Relaxed structures: Mg0.25Zn0.75O/Cd0.0625Zn0.9375O on GaN(10−10)

Each layer is strained to the substrate's lattice, and an alloy is one quasirandom cell.

A superlattice of the two layers (Cd2Mg8O64Zn54), relaxed in r2SCAN:
128
Lattice="10.362 0 0 0 6.364 0 0 0 22.8355" pbc="T T T"
Zn 3.867 1.574 0.921
O 5.839 1.605 0.926
Zn 9.049 1.605 0.926
Zn 3.866 4.798 0.918
O 5.838 4.782 0.922
Zn 9.049 4.771 0.928
O 0.659 1.573 0.964
O 0.658 4.802 0.963
Mg 1.274 0.005 1.914
O 3.229 0.003 1.913
Zn 6.457 0.008 1.901
O 8.433 0.006 1.906
Zn 1.279 3.188 1.88
O 3.262 3.187 1.887
Mg 6.441 3.197 1.882
O 8.4 3.188 1.893
O 0.662 3.183 3.75
O 5.848 3.178 3.742
O 0.668 0.004 3.756
O 5.825 0.022 3.766
Zn 9.054 0.013 3.775
Zn 3.869 3.188 3.767
Zn 9.049 3.18 3.753
Mg 3.871 6.359 3.756
Zn 1.285 1.592 4.725
O 3.267 1.579 4.722
Mg 6.449 1.606 4.727
O 8.406 1.599 4.731
Zn 1.274 4.777 4.726
O 3.254 4.785 4.724
Zn 6.448 4.775 4.719
O 8.427 4.775 4.726
O 0.661 1.592 6.578
Zn 3.879 1.607 6.592
O 5.853 1.581 6.586
Zn 9.05 1.577 6.588
O 0.658 4.768 6.58
Zn 3.876 4.752 6.587
O 5.851 4.779 6.597
Zn 9.044 4.784 6.592
Mg 1.276 3.18 7.508
Zn 1.285 6.361 7.532
Mg 6.442 0.004 7.568
O 8.404 0 7.569
O 3.231 3.179 7.574
Zn 6.46 3.172 7.569
O 8.44 3.18 7.564
O 3.268 6.361 7.568
O 0.681 3.18 9.347
Mg 3.863 3.169 9.422
O 5.817 3.192 9.431
Zn 9.073 3.185 9.436
O 5.846 6.344 9.426
O 0.673 6.357 9.403
Zn 3.869 6.36 9.449
Zn 9.058 6.352 9.429
Zn 1.278 1.607 10.353
O 3.262 1.597 10.415
Zn 6.454 1.589 10.377
O 8.426 1.588 10.391
Zn 1.292 4.749 10.353
O 3.276 4.749 10.417
Mg 6.454 4.765 10.399
O 8.404 4.766 10.394
O 0.586 1.705 12.161
O 0.594 4.652 12.158
Zn 3.921 1.61 12.267
O 5.894 1.596 12.271
Zn 8.992 1.603 12.274
Zn 3.921 4.746 12.278
O 5.893 4.758 12.267
Zn 9.001 4.752 12.267
Zn 1.272 3.178 13.237
O 3.253 3.176 13.27
Zn 6.459 3.182 13.291
O 8.426 3.18 13.302
Cd 1.296 6.362 13.26
O 3.473 6.362 13.287
Zn 6.452 6.355 13.276
O 8.45 6.357 13.28
O 0.695 3.18 15.121
Zn 3.85 3.179 15.146
O 5.822 3.18 15.149
Zn 9.076 3.179 15.153
Zn 3.921 6.362 15.191
O 5.891 6.362 15.164
Zn 8.996 6.36 15.178
O 0.592 6.362 15.283
Zn 1.277 1.598 16.149
Zn 6.464 1.607 16.14
O 8.426 1.61 16.146
O 8.426 4.749 16.147
Zn 1.277 4.762 16.149
Zn 6.463 4.753 16.141
O 3.259 1.588 16.152
O 3.26 4.772 16.151
O 0.6 1.506 17.965
Zn 3.915 1.571 18.007
O 5.886 1.585 18.017
Zn 9.004 1.58 18.022
Zn 3.915 4.794 18.007
O 5.886 4.782 18.018
Zn 9.004 4.785 18.022
O 0.6 4.86 17.965
Zn 1.27 0.001 19.004
O 3.252 0.001 19.003
Zn 6.462 0.002 19.032
O 8.426 0.001 19.044
O 3.479 3.183 19.034
Zn 6.449 3.183 19.024
O 8.444 3.183 19.036
Cd 1.304 3.183 19.116
O 0.681 0.003 20.89
Zn 3.849 0.003 20.88
O 5.822 0.004 20.888
Zn 9.06 0.003 20.901
Zn 3.93 3.184 20.946
O 5.899 3.185 20.917
Zn 8.977 3.185 20.93
O 0.571 3.184 21.133
Zn 1.273 1.565 21.944
O 3.251 1.592 21.881
Zn 6.453 1.569 21.899
O 8.422 1.57 21.902
Zn 1.273 4.804 21.943
O 3.251 4.778 21.88
Zn 6.454 4.802 21.895
O 8.422 4.8 21.902
